Relaxed surfaces of Mn2NbGa (Cmcm)

Miller indices refer to the conventional cell with roughly a = 5.8 Å, b = 9.4 Å, c = 4.4 Å. A slab's termination, or an adsorbate's site, needn't be the most stable one. Unless it was free, the lattice is the bulk crystal's, which may come from another functional.

A (110) slab (8 Ga, 16 Mn and 8 Nb atoms), relaxed in r2SCAN:
32
Lattice="4.4565 0 0 0 5.5729 0 0 0 32.9982" pbc="T T F"
Mn 1.114 1.426 7.303
Ga 1.114 4.076 7.61
Mn 3.342 5.398 8.324
Nb 3.342 2.546 8.466
Nb 1.114 0.297 9.832
Mn 1.114 2.932 10.034
Ga 3.342 4.246 10.786
Mn 3.342 1.405 10.89
Mn 1.114 4.288 12.305
Ga 1.114 1.451 12.434
Mn 3.342 2.73 13.205
Nb 3.342 5.387 13.378
Nb 1.114 3.175 14.734
Mn 1.114 0.26 14.889
Ga 3.342 1.539 15.663
Mn 3.342 4.288 15.812
Mn 1.114 1.565 17.186
Ga 1.114 4.314 17.335
Mn 3.342 0.021 18.109
Nb 3.342 2.678 18.265
Nb 1.114 0.466 19.62
Mn 1.114 3.123 19.793
Ga 3.342 4.402 20.564
Mn 3.342 1.565 20.693
Mn 1.114 4.448 22.108
Ga 1.114 1.607 22.213
Mn 3.342 2.921 22.965
Nb 3.342 5.556 23.166
Nb 1.114 3.306 24.532
Mn 1.114 0.454 24.674
Ga 3.342 1.775 25.388
Mn 3.342 4.425 25.695

A (221) slab (20 Ga, 40 Mn and 20 Nb atoms), relaxed in r2SCAN:
80
Lattice="10.5118 0 0 -2.8804 10.8249 0 0 0 23.7897" pbc="T T F"
Mn 3.745 2.362 7.437
Mn 8.245 4.851 7.436
Mn 2.304 7.774 7.437
Mn 6.805 10.263 7.436
Ga 2.847 5.013 7.466
Ga 1.407 10.426 7.466
Mn 6.944 0.282 7.634
Mn 5.503 5.694 7.634
Nb 9.079 2.053 7.695
Nb 7.639 7.465 7.695
Nb 1.658 0.582 7.772
Ga 6.398 2.962 7.792
Nb 0.218 5.995 7.772
Ga 4.958 8.375 7.792
Mn 1.077 3.17 7.916
Mn -0.363 8.582 7.916
Mn 4.363 3.922 9.464
Mn 2.922 9.335 9.464
Ga -0.85 4.035 9.597
Ga -2.29 9.448 9.597
Nb 5.245 1.126 9.696
Mn -0.031 1.248 9.685
Nb 3.805 6.539 9.696
Mn -1.472 6.661 9.685
Nb 6.886 4.937 9.79
Nb 5.446 10.35 9.79
Mn 1.691 4.819 9.88
Mn 0.251 10.232 9.88
Ga 2.528 2.024 9.954
Mn 7.794 2.134 9.972
Ga 1.088 7.437 9.954
Mn 6.354 7.547 9.972
Mn 0.622 2.88 11.654
Ga 5.876 3.016 11.704
Mn -0.818 8.292 11.654
Ga 4.436 8.428 11.704
Mn 6.679 0.272 11.816
Mn 5.239 5.684 11.816
Nb 1.473 0.077 11.897
Nb 3.13 3.945 11.893
Nb 0.033 5.489 11.897
Nb 1.689 9.357 11.893
Mn 8.435 3.75 11.973
Mn 6.995 9.162 11.973
Ga 9.238 1.006 12.085
Mn 3.981 1.142 12.136
Ga 7.798 6.418 12.085
Mn 2.541 6.554 12.136
Mn 7.32 1.888 13.817
Ga 2.074 1.997 13.836
Mn 5.88 7.3 13.817
Ga 0.634 7.41 13.836
Mn 1.471 4.615 13.91
Mn 0.031 10.027 13.91
Nb 6.788 4.497 14
Nb 5.348 9.909 14
Mn 4.634 2.774 14.105
Nb -0.642 2.895 14.094
Mn 3.194 8.186 14.105
Nb -2.083 8.308 14.094
Ga 4.012 5.399 14.193
Ga 2.572 10.812 14.193
Mn 0.24 0.1 14.325
Mn -1.2 5.512 14.325
Mn 3.526 0.852 15.874
Mn 2.086 6.265 15.874
Ga 8.717 1.059 15.998
Nb 2.945 3.439 16.018
Ga 7.276 6.472 15.998
Nb 1.505 8.852 16.018
Nb 6.035 1.969 16.094
Nb 4.595 7.382 16.094
Mn 8.171 3.74 16.156
Mn 6.731 9.152 16.156
Ga 0.315 4.421 16.323
Ga -1.125 9.833 16.323
Mn 0.858 1.66 16.353
Mn 5.429 4.583 16.354
Mn -0.582 7.072 16.353
Mn 3.989 9.996 16.354
